Relaxed point defects in CuLiO2La2Se2 (P4/nmm)

Each is one defect in a periodic cell, named by the atoms that it adds and removes. Nearby atoms may have rearranged, and its site needn't be the most stable one. Unless it was free, the lattice is the bulk crystal's, which may come from another functional.

Se in place of one La atom (Cu16La31Li16O32Se33, charge -1), loosely relaxed in r2SCAN:
128
Lattice="8.148 8.148 0 -8.148 8.148 0 0 0 17.8973" pbc="T T T"
Cu -5.055 5.126 0.014
Cu -1.053 5.061 0.01
Cu 3.101 5.066 0.012
Cu -3.08 7.087 0.001
Cu 1.021 7.109 0.013
Cu 5.118 7.081 -0.002
Cu -1.029 9.174 0.026
Cu 3.068 9.167 0.028
Cu 1.01 11.21 0.011
Cu -1.05 13.276 0.013
Se -3.054 5.087 1.531
Se 1.02 5.081 1.464
Se -7.127 9.158 1.473
Se -3.055 9.163 1.472
Se 1.018 9.161 1.475
Se 5.098 9.162 1.465
Se -3.052 13.233 1.533
Se 1.02 13.236 1.474
La -1.016 3.047 3.148
La 3.058 7.124 3.148
La -5.091 11.194 3.146
La 3.058 11.198 3.147
La -5.093 7.127 3.152
La -1.018 7.125 3.151
La -1.017 11.198 3.151
La -1.015 15.275 3.153
O 1.02 3.05 4.387
O -1.014 5.088 4.383
O 3.051 5.088 4.385
O -3.053 7.127 4.384
O 1.02 7.127 4.383
O 5.091 7.129 4.382
O -5.093 9.162 4.393
O -1.014 9.161 4.388
O 3.053 9.162 4.386
O 7.132 9.163 4.389
O -3.054 11.194 4.387
O 1.021 11.195 4.388
O 5.092 11.196 4.385
O -1.013 13.233 4.386
O 3.055 13.232 4.387
O 1.02 15.274 4.388
La -3.052 5.089 5.595
La 1.015 5.093 5.6
La -7.131 9.16 5.603
La -3.049 9.158 5.598
La 1.018 9.159 5.604
La 5.09 9.161 5.595
La -3.053 13.238 5.59
La 1.019 13.234 5.598
Se -1.036 3.07 7.387
Se -5.073 7.107 7.386
Se -1.014 7.135 7.408
Se 3.049 7.133 7.404
Se -5.071 11.22 7.388
Se -1.015 11.197 7.413
Se 3.049 11.196 7.409
Se -1.038 15.253 7.39
Li 1.019 3.061 8.908
Li -1.014 5.097 8.944
Li 3.054 5.099 8.942
Li -3.047 7.128 8.944
Li 5.082 7.127 8.944
Li -5.086 9.164 8.899
Li 7.124 9.163 8.902
Li -1.016 13.232 8.949
Li 3.055 13.23 8.943
Li 1.019 15.267 8.905
Li 1.018 7.135 8.958
Li -1.016 9.165 8.961
Li 3.049 9.164 8.957
Li -3.051 11.199 8.954
Li 1.018 11.199 8.965
Li 5.088 11.197 8.95
Se -7.127 9.161 10.326
Se -3.053 5.089 10.499
Se 1.022 5.104 10.479
Se -3.055 9.16 10.494
Se 1.015 9.169 10.517
Se 5.085 9.159 10.484
Se -3.055 13.239 10.502
Se 1.02 13.238 10.497
La -5.038 7.08 12.242
La -1.019 3.071 12.321
La 3.055 3.099 12.292
La -1.005 7.136 12.337
La 3.041 7.144 12.339
La 7.077 7.116 12.274
La 3.051 11.192 12.342
La -1.012 11.193 12.35
O 1.034 3.183 13.449
O -3.062 3.067 13.536
O -5.106 5.109 13.519
O -1.039 5.109 13.538
O 3.073 5.106 13.527
O -7.11 7.141 13.507
O -3.069 7.136 13.513
O 5.088 7.119 13.521
O -5.082 9.132 13.506
O 7.04 9.139 13.468
O -3.068 11.194 13.53
O -1.006 13.255 13.528
O 1.015 7.132 13.563
O -1.03 9.166 13.569
O 3.057 9.171 13.566
O 1.018 11.221 13.573
Se -7.078 9.083 13.792
La 1.017 5.045 14.783
La -3.06 5.095 14.782
La 5.089 5.092 14.781
La -3.1 9.164 14.803
La 1.016 9.17 14.793
La 5.142 9.167 14.792
La 1.018 13.289 14.808
Se -1.037 3.073 16.438
Se 3.072 3.074 16.447
Se -5.074 7.115 16.451
Se -1.021 7.137 16.466
Se 3.056 7.133 16.464
Se 7.113 7.115 16.451
Se -1.019 11.208 16.459
Se 3.048 11.209 16.465
Cu -0.992 1.032 17.884
Cu 1.011 3.017 17.861
Cu -3.028 3.09 17.892
Cu -7.128 7.131 17.868
Cu -5.106 9.171 17.89
Cu -3.087 11.236 17.895

Se in place of one La atom (Cu16La31Li16O32Se33, charge -3), relaxed in r2SCAN:
128
Lattice="8.148 8.148 0 -8.148 8.148 0 0 0 17.8973" pbc="T T T"
Cu -2.906 7.134 0.041
Cu 0.928 7.153 0.027
Cu -0.988 9.066 0.036
Cu -4.973 9.22 0.007
Cu 3.009 9.167 0.008
Cu -0.898 1.486 0.138
Cu -1.018 5.297 0.06
Cu -6.686 7.282 0.117
Cu 4.638 7.133 0.217
Cu -0.974 12.742 0.273
Se 5.167 9.187 1.419
Se 1.07 13.313 1.429
Se 1.03 5.147 1.545
Se -3 9.167 1.543
Se 1.134 1.134 1.571
Se -3.022 5.12 1.58
Se 1.038 9.177 1.552
Se -3.127 13.158 1.587
La 3.08 11.224 3.139
La -0.993 15.291 3.105
La -0.983 3.085 3.162
La -0.999 7.141 3.179
La 3.059 7.131 3.173
La -5.059 7.158 3.165
La -5.073 11.217 3.193
La -1.008 11.197 3.181
O -0.999 1.024 4.37
O -3.036 3.063 4.38
O 1.03 3.076 4.43
O -5.077 5.104 4.386
O -1 5.107 4.421
O 3.068 5.114 4.432
O -7.118 7.143 4.373
O -3.036 7.142 4.42
O 1.037 7.146 4.418
O 5.122 7.144 4.364
O -5.066 9.173 4.433
O -0.996 9.176 4.424
O 3.081 9.184 4.376
O -3.029 11.207 4.434
O 1.043 11.22 4.379
O -0.996 13.261 4.369
La -3.046 5.097 5.61
La 1.033 5.108 5.639
La -7.121 9.17 5.604
La -3.036 9.174 5.645
La 1.049 9.186 5.61
La 5.116 9.175 5.587
La -3.028 13.264 5.602
La 1.035 13.258 5.589
Se 3.061 11.208 7.347
Se -1.024 3.06 7.371
Se 3.066 3.066 7.381
Se -5.087 7.122 7.371
Se -1.013 7.134 7.376
Se 3.066 7.146 7.361
Se -1.001 11.214 7.362
Se -1.014 15.279 7.36
Li 1.018 3.067 8.914
Li -1.025 5.097 8.925
Li 3.065 5.105 8.923
Li -3.051 7.123 8.93
Li 1.025 7.146 8.917
Li 5.091 7.135 8.922
Li -5.081 9.166 8.91
Li -1.002 9.173 8.913
Li 3.052 9.179 8.906
Li 7.113 9.169 8.911
Li -3.043 11.214 8.928
Li 1.031 11.201 8.912
Li 5.082 11.206 8.923
Li -1.013 13.24 8.919
Li 3.058 13.23 8.92
Li 1.022 15.262 8.916
Se 1.012 1.013 10.368
Se -3.064 5.085 10.425
Se 1.014 5.125 10.374
Se 5.1 5.103 10.417
Se -3.024 9.165 10.374
Se 1.028 9.178 10.428
Se 5.052 9.173 10.383
Se 1.023 13.205 10.386
La 2.965 2.972 12.24
La -1.005 3.016 12.267
La -1.036 7.124 12.252
La 3.063 7.143 12.266
La -5.146 7.152 12.276
La 7.148 7.157 12.262
La -1.018 11.215 12.267
La 3.07 11.227 12.332
O 0.987 3.216 13.297
O -4.942 9.144 13.299
O 6.904 9.161 13.259
O 0.997 15.063 13.277
O 3.028 5.102 13.412
O 1.015 7.142 13.441
O -1.015 9.17 13.446
O -3.057 11.186 13.416
O -3.073 3.075 13.538
O -1.045 5.124 13.46
O -3.035 7.109 13.459
O 5.06 7.103 13.504
O 3.068 9.173 13.499
O 1.013 11.227 13.503
O -1.056 13.212 13.497
O 3.059 13.229 13.54
La 0.996 5.02 14.647
La 5.013 5.024 14.614
La -3.138 9.152 14.646
La -3.045 5.114 14.722
La 1.009 9.163 14.689
La 5.204 9.153 14.703
La 0.985 13.354 14.711
Se 8.04 8.141 16.249
Se 3.065 3.068 16.43
Se 2.9 7.134 16.418
Se -0.982 7.177 16.362
Se -1.026 11.043 16.432
Se -1.024 3.343 16.48
Se -4.847 7.121 16.452
Se 3.052 11.204 16.479
Se -1.625 14.589 16.789
Cu -3.04 3.179 17.873
Cu 1.073 3.173 17.89
Cu -4.957 5.13 17.888
Cu 3.028 5.07 17.889
Cu 1.019 11.107 17.873
Cu -3.082 11.176 17.88

Se in place of one La atom (Cu16La31Li16O32Se33, charge -5), loosely relaxed in r2SCAN:
128
Lattice="8.148 8.148 0 -8.148 8.148 0 0 0 17.8973" pbc="T T T"
Cu 1.017 7.183 0.029
Cu -5.011 9.149 0.02
Cu 3.034 9.165 0.019
Cu 1.013 11.151 0.029
Cu 3.096 5.217 0.094
Cu -3.029 7.18 0.054
Cu -0.968 9.163 0.094
Cu -2.972 11.129 0.07
Cu 3.1 13.146 0.078
Cu -0.996 12.767 0.3
Cu -1.003 5.608 0.35
Se 5.142 9.163 1.47
Se -3.104 5.154 1.645
Se 1.087 5.214 1.603
Se -7.042 9.161 1.59
Se -3.009 9.159 1.588
Se 1.058 9.168 1.579
Se 1.083 13.127 1.588
Se -3.088 13.182 1.637
La -0.973 3.074 3.08
La -5.079 11.2 3.147
La -0.973 15.258 3.079
La -5.083 7.132 3.15
La -0.985 7.143 3.197
La 3.063 7.123 3.17
La -0.985 11.193 3.188
La 3.059 11.21 3.169
O -0.993 1.018 4.343
O -3.014 3.047 4.373
O 1.026 3.062 4.396
O -5.081 5.089 4.438
O -0.993 5.088 4.402
O 3.07 5.093 4.436
O -3.042 7.14 4.443
O 5.136 7.135 4.373
O -5.076 9.166 4.425
O 3.088 9.166 4.411
O -3.04 11.191 4.438
O -0.991 13.243 4.4
O 1.025 15.268 4.398
O 1.043 7.147 4.466
O -0.993 9.168 4.453
O 1.042 11.187 4.461
La -3.033 5.083 5.588
La 1.037 5.085 5.611
La -7.127 9.166 5.57
La -3.051 9.167 5.634
La 1.052 9.168 5.647
La 5.14 9.166 5.572
La -3.031 13.248 5.585
La 1.035 13.245 5.614
Se -1.014 3.056 7.381
Se -5.081 7.118 7.388
Se -1.016 7.127 7.386
Se 3.061 7.119 7.361
Se -5.08 11.203 7.386
Se -1.015 11.197 7.386
Se 3.057 11.205 7.363
Se -1.012 15.268 7.38
Li 1.03 3.057 8.926
Li -1.015 5.099 8.925
Li 3.061 5.096 8.922
Li -3.047 7.122 8.941
Li 1.024 7.14 8.928
Li 5.073 7.123 8.911
Li -5.08 9.158 8.922
Li -1.007 9.159 8.94
Li 3.023 9.159 8.893
Li 7.109 9.159 8.924
Li -3.046 11.194 8.939
Li 1.023 11.179 8.931
Li 5.072 11.194 8.915
Li -1.014 13.221 8.924
Li 3.061 13.223 8.927
Li 1.031 15.26 8.926
Se 5.003 9.156 10.315
Se -3.054 5.085 10.434
Se 1.027 5.134 10.375
Se -7.12 9.157 10.366
Se -3.024 9.156 10.407
Se -3.053 13.229 10.428
Se 1.026 13.184 10.382
Se 1.012 9.157 10.452
La -1.011 3.052 12.218
La -1.007 15.239 12.21
La -5.121 7.153 12.305
La -5.108 11.152 12.288
La -1.025 11.195 12.342
La -1.026 7.1 12.35
La 3.073 7.081 12.365
La 3.076 11.218 12.367
O 6.74 9.143 12.911
O 1.014 3.296 13.167
O 1.003 15.019 13.203
O -4.914 9.156 13.323
O -1.049 5.101 13.54
O -3.033 7.105 13.537
O 1.018 7.087 13.528
O 5.087 7.056 13.549
O -1.012 9.149 13.501
O 3.058 9.149 13.491
O -3.029 11.197 13.531
O 1.019 11.207 13.526
O -1.047 13.193 13.528
O -3.061 3.091 13.561
O -5.074 5.078 13.555
O 3.079 5.074 13.553
La 0.991 4.908 14.728
La 1.023 9.147 14.739
La 5.279 9.142 14.653
La -3.154 9.155 14.734
La 0.984 13.373 14.734
La -3.05 5.098 14.802
La -3.044 13.204 14.797
Se 0.14 1.07 15.37
Se 2.996 7.153 16.432
Se -1.007 7.261 16.429
Se -0.995 11.057 16.419
Se 2.994 11.171 16.432
Se -5.028 7.033 16.553
Se -4.982 11.311 16.583
Se -1.146 14.686 16.82
Se -1.144 3.687 16.881
Cu 0.98 2.304 17.245
Cu -7.251 7.933 17.248
Cu 6.865 9.304 17.479
Cu 4.96 7.214 17.857
Cu 4.936 11.145 17.874

Se in place of one La atom (Cu16La31Li16O32Se33, charge -4, atomic moments summing to 0.8 μB), loosely relaxed in r2SCAN:
128
Lattice="8.148 8.148 0 -8.148 8.148 0 0 0 17.8973" pbc="T T T"
Cu -3.033 7.181 0.05
Cu 1.039 7.186 0.028
Cu -4.968 9.153 0.023
Cu 3.041 9.167 0.008
Cu 1.034 11.146 0.025
Cu 3.103 5.21 0.086
Cu -0.961 9.147 0.084
Cu -2.982 11.127 0.066
Cu 3.087 13.155 0.068
Cu -0.981 5.595 0.319
Cu -0.978 12.781 0.252
Se 5.138 9.165 1.468
Se -3.072 5.122 1.601
Se 1.093 5.202 1.589
Se -7.038 9.157 1.607
Se -2.995 9.154 1.588
Se 1.063 9.164 1.571
Se 1.083 13.134 1.57
Se -3.055 13.205 1.592
La -0.97 3.067 3.104
La -5.062 11.205 3.145
La -0.972 15.257 3.101
La -5.067 7.121 3.153
La -0.975 7.137 3.206
La 3.076 7.119 3.17
La -0.977 11.196 3.19
La 3.069 11.209 3.171
O -0.987 1.016 4.358
O -3.006 3.047 4.381
O 1.041 3.06 4.398
O -5.07 5.087 4.431
O -0.983 5.079 4.408
O 3.08 5.09 4.429
O -7.111 7.119 4.394
O -3.035 7.13 4.431
O 5.143 7.131 4.38
O -5.065 9.164 4.416
O -0.984 9.166 4.447
O 3.093 9.164 4.405
O -3.035 11.196 4.43
O -0.984 13.244 4.404
O 1.055 7.139 4.459
O 1.051 11.189 4.457
La -3.026 5.083 5.6
La 1.047 5.085 5.625
La -7.111 9.16 5.581
La -3.04 9.162 5.628
La 1.058 9.163 5.646
La 5.137 9.161 5.582
La -3.024 13.246 5.597
La 1.044 13.245 5.62
Se -1.014 3.051 7.38
Se -5.079 7.119 7.384
Se -1.014 7.125 7.384
Se 3.065 7.117 7.367
Se -5.079 11.2 7.383
Se -1.013 11.198 7.385
Se 3.062 11.203 7.369
Se -1.012 15.268 7.38
Li 1.028 3.055 8.923
Li -1.018 5.096 8.925
Li 3.059 5.091 8.924
Li -3.048 7.122 8.94
Li 1.022 7.133 8.926
Li 5.077 7.121 8.916
Li -5.079 9.157 8.923
Li -1.011 9.159 8.933
Li 3.031 9.158 8.899
Li 7.111 9.158 8.923
Li -3.048 11.193 8.938
Li 1.022 11.185 8.93
Li 5.076 11.194 8.92
Li -1.017 13.223 8.925
Li 3.06 13.229 8.928
Li 1.03 15.261 8.922
Se 5.014 9.154 10.34
Se -3.06 5.086 10.435
Se 1.02 5.124 10.386
Se -7.123 9.156 10.372
Se -3.028 9.157 10.413
Se 1.01 9.157 10.443
Se -3.06 13.226 10.43
Se 1.021 13.194 10.393
La -1.011 3.041 12.227
La -1.006 15.252 12.226
La 2.996 2.997 12.304
La -1.044 7.106 12.319
La 3.05 7.084 12.32
La -5.17 7.17 12.326
La -1.042 11.187 12.316
La 3.054 11.215 12.323
O 6.784 9.143 13.01
O 0.981 3.262 13.244
O -4.943 9.16 13.343
O 0.968 15.066 13.298
O -3.08 3.086 13.533
O -1.065 5.111 13.515
O 3.062 5.082 13.526
O -3.056 7.108 13.517
O 1.007 7.093 13.505
O 5.068 7.06 13.519
O -1.038 9.147 13.493
O 3.058 9.149 13.469
O -3.05 11.195 13.516
O 1.009 11.199 13.502
O -1.06 13.183 13.502
O 3.054 13.222 13.526
La 5.216 9.139 14.645
La 0.987 4.961 14.706
La 1.013 9.147 14.703
La -3.17 9.155 14.726
La 0.976 13.326 14.718
La -3.073 5.104 14.758
La -3.059 13.2 14.762
Se 0.082 1.131 15.56
Se -1.011 7.245 16.426
Se 3.017 7.152 16.426
Se -0.997 11.042 16.423
Se 3.015 11.171 16.421
Se -5.044 7.046 16.545
Se 3.146 3.152 16.572
Se -1.099 14.695 16.732
Se -1.104 3.674 16.802
Cu -7.238 7.918 17.322
Cu 0.981 2.349 17.394
Cu 6.819 9.323 17.607
Cu 5.012 7.2 17.842
Cu 4.956 11.194 17.889

Se in place of one Cu atom (Cu15La32Li16O32Se33, charge +1), relaxed in r2SCAN:
128
Lattice="8.148 8.148 0 -8.148 8.148 0 0 0 17.8973" pbc="T T T"
Cu -1.039 5.118 0.025
Cu 3.056 5.359 0.017
Cu 3.057 9.214 0.023
Cu 3.056 13.198 0.01
Cu -1.008 13.269 0.027
Se -5.084 9.8 0.592
Se 0.732 0.887 1.376
Se -2.762 9.038 1.373
Se -3.053 5.025 1.503
Se 1.024 5.052 1.454
Se 1.048 9.136 1.49
Se 5.067 9.133 1.489
Se -3.065 13.201 1.459
Se 1.009 13.175 1.501
La -1.03 3.037 3.22
La -5.092 7.083 3.184
La -0.987 7.078 3.21
La 3.056 7.105 3.216
La -1.006 11.185 3.219
La 3.055 11.18 3.196
La -1.047 15.227 3.211
La 3.055 3.094 3.301
O 1.003 3.041 4.445
O -1.016 5.071 4.438
O -3.056 7.106 4.384
O 1.022 7.106 4.431
O 5.09 7.105 4.43
O -5.091 9.133 4.372
O -1.011 9.138 4.416
O 3.056 9.145 4.415
O 7.123 9.138 4.417
O -3.039 11.189 4.444
O 1.023 11.185 4.424
O 5.088 11.185 4.425
O -1.02 13.22 4.437
O 3.056 13.228 4.405
O 1.021 15.255 4.385
O 3.056 5.109 4.482
La -3.062 5.076 5.648
La -7.131 9.133 5.633
La -3.053 9.133 5.632
La 1.026 13.225 5.647
La 1.007 5.083 5.69
La 1.021 9.15 5.654
La 5.09 9.149 5.655
La -3.043 13.23 5.69
Se -1.02 3.043 7.415
Se -5.093 7.123 7.401
Se -1.026 7.121 7.415
Se 3.057 7.122 7.433
Se -5.093 11.187 7.403
Se -1.019 11.193 7.415
Se 3.056 11.196 7.413
Se -1.012 15.27 7.416
Li -1.015 1.016 8.95
Li -3.054 3.053 8.95
Li -5.093 9.162 8.945
Li -1.024 9.164 8.949
Li 1.016 11.201 8.949
Li -1.015 13.231 8.95
Li 3.055 13.237 8.943
Li 1.02 3.046 8.95
Li -1.023 5.083 8.95
Li 3.056 5.078 8.952
Li -7.125 7.127 8.95
Li -3.061 7.128 8.95
Li 1.014 7.127 8.957
Li 5.096 7.127 8.958
Li 3.055 9.165 8.95
Li -3.058 11.194 8.951
Se -3.058 5.095 10.473
Se 1.017 5.085 10.477
Se -7.124 9.166 10.483
Se -3.063 9.167 10.485
Se 1.011 9.17 10.474
Se 5.098 9.168 10.475
Se -3.053 13.234 10.478
Se 1.019 13.243 10.473
La -1.033 7.143 12.243
La 3.055 7.143 12.227
La 7.141 7.143 12.242
La 3.056 11.209 12.23
La -1.015 3.063 12.262
La 3.056 3.064 12.277
La -5.094 7.145 12.253
La -1.026 11.212 12.262
O 1.013 7.148 13.45
O 5.096 7.149 13.45
O 3.054 13.24 13.443
O -1.006 1.025 13.488
O -3.057 3.06 13.472
O 1.02 3.064 13.508
O -1.027 5.106 13.467
O 3.055 5.118 13.47
O -7.125 7.144 13.48
O -3.063 7.144 13.48
O -5.094 9.178 13.512
O -1.031 9.174 13.488
O 3.055 9.175 13.457
O -3.06 11.213 13.509
O 1.018 11.208 13.47
O -1.012 13.255 13.467
La -3.081 5.103 14.692
La 1 5.141 14.675
La 5.108 5.143 14.673
La -7.133 9.159 14.707
La -3.055 9.16 14.707
La 1.025 9.179 14.679
La 5.084 9.179 14.679
La 1.041 13.25 14.692
Se -1.029 3.078 16.417
Se 3.055 3.31 16.361
Se -5.097 7.033 16.412
Se -0.991 7.118 16.399
Se 7.096 7.115 16.401
Se 3.055 7.227 16.375
Se -1.005 11.23 16.416
Se 3.056 11.191 16.4
Cu 0.973 3.016 17.84
Cu -3.051 6.928 17.809
Cu -0.783 9.187 17.783
Cu 6.903 9.183 17.785
Cu -3.01 11.183 17.834
Cu 1.004 15.082 17.81
Cu 1.043 7.125 17.871
Cu 5.066 7.124 17.872
Cu 1.067 11.182 17.883
Cu 5.048 11.181 17.882

Li in place of one O atom (Cu16La32Li17O31Se32, charge +1), loosely relaxed in r2SCAN:
128
Lattice="8.148 8.148 0 -8.148 8.148 0 0 0 17.8973" pbc="T T T"
Cu -5.075 5.075 0.016
Cu -0.978 5.1 0.014
Cu 3.062 5.127 0.018
Cu -3.019 7.166 0.008
Cu 1.033 7.163 0.004
Cu -1.049 9.153 0.042
Cu 3.042 9.163 0.024
Cu -3.016 11.156 0.007
Cu 1.039 11.19 0.005
Cu -0.958 13.212 0.014
Se -7.106 9.166 1.206
Se -3.024 5.094 1.468
Se 1.036 5.124 1.513
Se 1.019 9.17 1.501
Se 5.076 9.171 1.511
Se -3.023 13.242 1.457
Se 1.04 13.215 1.518
Se -3.042 9.165 1.559
La -1.037 3.088 3.146
La 3.118 3.144 3.079
La -5.031 7.044 3.083
La -1.038 15.245 3.143
La -0.996 7.137 3.184
La 3.063 7.136 3.174
La -0.997 11.197 3.181
La 3.064 11.197 3.175
Li -7.109 9.172 3.515
O 1.085 2.888 4.333
O -7.064 7.292 4.335
O -0.926 1.017 4.358
O -3.031 3.059 4.4
O -5.073 5.103 4.408
O -0.992 5.071 4.403
O 3.074 5.082 4.405
O 1.039 7.116 4.414
O 5.116 7.126 4.398
O -3.063 7.157 4.407
O -0.992 9.167 4.411
O 3.079 9.167 4.408
O -3.063 11.178 4.405
O 1.038 11.218 4.414
O -0.993 13.261 4.401
La 1.046 5.047 5.593
La -3.039 5.105 5.632
La 1.045 9.167 5.639
La 5.13 9.166 5.599
La -3.039 13.228 5.629
La 1.045 13.288 5.593
La -2.978 9.167 5.669
La 0.963 1.017 5.99
Se -0.997 3.055 7.424
Se -1.008 7.117 7.395
Se 3.077 7.118 7.392
Se -5.095 7.157 7.395
Se -5.095 11.176 7.392
Se -1.011 11.216 7.394
Se 3.078 11.218 7.393
Se -0.998 15.276 7.424
Li 1.036 7.129 8.946
Li -1.002 9.167 8.945
Li 3.069 9.168 8.941
Li 1.035 11.207 8.946
Li -3.058 3.058 8.968
Li 1.038 3.079 9.001
Li -5.084 5.092 8.954
Li -1.004 5.106 8.969
Li 3.065 5.095 8.953
Li -3.041 7.133 8.959
Li 5.089 7.128 8.967
Li -5.063 9.166 8.991
Li 7.116 9.166 9.001
Li -3.041 11.202 8.959
Li -1.006 13.227 8.969
Li 1.036 15.255 9.002
Se -3.047 5.098 10.489
Se 1.034 5.099 10.5
Se -7.118 9.167 10.484
Se -3.039 9.167 10.493
Se 1.033 9.168 10.48
Se 5.095 9.166 10.501
Se -3.047 13.237 10.489
Se 1.032 13.233 10.502
La -1.008 3.055 12.3
La -5.079 7.128 12.301
La -1.007 7.13 12.286
La 3.066 7.129 12.289
La -5.079 11.203 12.3
La -1.007 11.201 12.287
La 3.066 11.202 12.289
La -1.008 15.275 12.3
O -1.004 1.017 13.519
O -3.046 3.055 13.51
O 1.03 3.052 13.519
O -5.082 5.09 13.514
O -1.005 5.094 13.51
O 3.067 5.094 13.513
O -7.118 7.13 13.521
O -3.041 7.129 13.51
O 1.03 7.13 13.511
O 5.102 7.129 13.511
O -5.083 9.165 13.521
O -1.005 9.165 13.509
O 3.065 9.166 13.513
O -3.041 11.202 13.51
O 1.03 11.201 13.512
O -1.005 13.236 13.512
La -3.043 5.092 14.737
La 1.03 5.096 14.732
La -3.037 9.166 14.732
La 1.029 9.166 14.736
La 5.1 9.166 14.731
La -3.042 13.239 14.739
La 1.03 13.234 14.734
La -7.118 9.165 14.751
Se -1.018 3.069 16.429
Se -5.057 7.113 16.439
Se -1 7.133 16.449
Se 3.059 7.137 16.439
Se -5.053 11.228 16.438
Se 3.068 11.199 16.448
Se -1.027 15.257 16.434
Se -0.996 11.188 16.45
Cu 1.038 3.234 17.833
Cu -4.884 9.172 17.833
Cu 6.972 9.162 17.85
Cu 1.028 15.098 17.828
Cu 5.074 7.163 17.891
Cu 5.101 11.192 17.889

Li in place of one O atom (Cu16La32Li17O31Se32, charge +3), loosely relaxed in r2SCAN:
128
Lattice="8.148 8.148 0 -8.148 8.148 0 0 0 17.8973" pbc="T T T"
Cu 3.053 5.136 0.018
Cu -3.015 7.184 0.015
Cu 1.033 7.162 0.008
Cu -1.026 9.159 0.035
Cu 3.052 9.167 0.032
Cu -3.013 11.139 0.016
Cu 1.034 11.176 0.009
Cu 3.054 13.21 0.018
Se -7.051 9.16 1.229
Se -3.013 5.081 1.468
Se 1.026 5.118 1.531
Se 1.007 9.168 1.526
Se 5.101 9.166 1.523
Se 1.025 13.218 1.541
Se -3.014 13.252 1.466
Se -3.059 9.168 1.603
La 3.119 3.233 2.964
La -5.022 6.953 2.97
La -1.061 3.084 3.138
La 7.075 7.087 3.128
La 3.059 7.16 3.145
La 3.064 11.179 3.145
La -0.992 7.148 3.196
La -0.986 11.189 3.191
Li 0.868 1.013 3.507
O 1.249 2.713 4.332
O -6.883 7.486 4.343
O -0.933 1.007 4.363
O -3.028 3.069 4.389
O -5.079 5.108 4.356
O -0.974 5.057 4.4
O 3.067 5.076 4.352
O 1.042 7.107 4.417
O 5.117 7.114 4.38
O -3.133 7.225 4.393
O 3.083 9.168 4.394
O -3.135 11.102 4.399
O 1.043 11.221 4.42
O -0.971 13.275 4.407
O -0.979 9.169 4.462
La -3.048 5.116 5.616
La 1.07 5.067 5.598
La 5.104 9.164 5.595
La -3.051 13.226 5.61
La 1.078 13.258 5.596
La -2.878 9.153 5.74
La 1.089 9.162 5.658
La 0.87 1.018 6.069
Se -1.016 3.059 7.397
Se -1.003 7.123 7.381
Se 3.078 7.101 7.363
Se -5.1 7.174 7.367
Se -5.096 11.157 7.36
Se -1.005 11.213 7.378
Se 3.079 11.24 7.365
Se -1.011 15.268 7.396
Li 3.07 9.169 8.939
Li 1.032 3.081 9.005
Li -5.082 5.104 8.961
Li -1.008 5.108 8.981
Li 3.065 5.086 8.955
Li -3.045 7.135 8.971
Li 1.047 7.125 8.958
Li 5.078 7.122 8.974
Li -5.065 9.167 8.998
Li -0.99 9.168 8.979
Li 7.096 9.167 9.027
Li -3.044 11.201 8.972
Li 1.046 11.213 8.959
Li 5.079 11.215 8.978
Li -1.008 13.227 8.983
Li 1.033 15.255 9.011
Se 1.022 1.021 10.462
Se -3.047 5.103 10.481
Se 1.033 5.099 10.485
Se -3.038 9.169 10.483
Se 1.039 9.168 10.466
Se 5.084 9.166 10.487
Se -3.051 13.234 10.475
Se 1.031 13.239 10.488
La -1.011 3.057 12.305
La -5.086 7.126 12.306
La -1.003 7.134 12.294
La 3.061 7.135 12.293
La -5.084 11.207 12.307
La -1.004 11.203 12.291
La 3.059 11.2 12.291
La -1.01 15.275 12.306
O -1.006 1.018 13.522
O -3.051 3.057 13.513
O 1.026 3.055 13.523
O -5.083 5.089 13.515
O -1.01 5.096 13.516
O 3.063 5.097 13.516
O -7.121 7.133 13.524
O -3.043 7.129 13.511
O 1.028 7.13 13.518
O 5.099 7.13 13.514
O -5.085 9.167 13.524
O -1.009 9.168 13.516
O 3.064 9.168 13.52
O -3.042 11.203 13.513
O 1.027 11.204 13.52
O -1.009 13.236 13.518
La -3.049 5.094 14.737
La 1.026 5.097 14.727
La -7.12 9.167 14.746
La -3.043 9.165 14.727
La 1.027 9.166 14.726
La 5.099 9.168 14.726
La -3.048 13.241 14.734
La 1.03 13.239 14.725
Se -1.022 3.064 16.444
Se 3.091 3.091 16.467
Se -5.057 7.105 16.467
Se -1.008 7.139 16.483
Se 3.055 7.14 16.47
Se -1.007 11.191 16.485
Se 3.057 11.199 16.477
Se -1.029 15.265 16.452
Cu 1.011 3.216 17.839
Cu -4.845 9.173 17.804
Cu 1.013 15.095 17.828
Cu -0.968 5.097 17.884
Cu 5.079 7.166 17.886
Cu 7.016 9.169 17.862
Cu 5.093 11.169 17.882
Cu -0.955 13.224 17.887
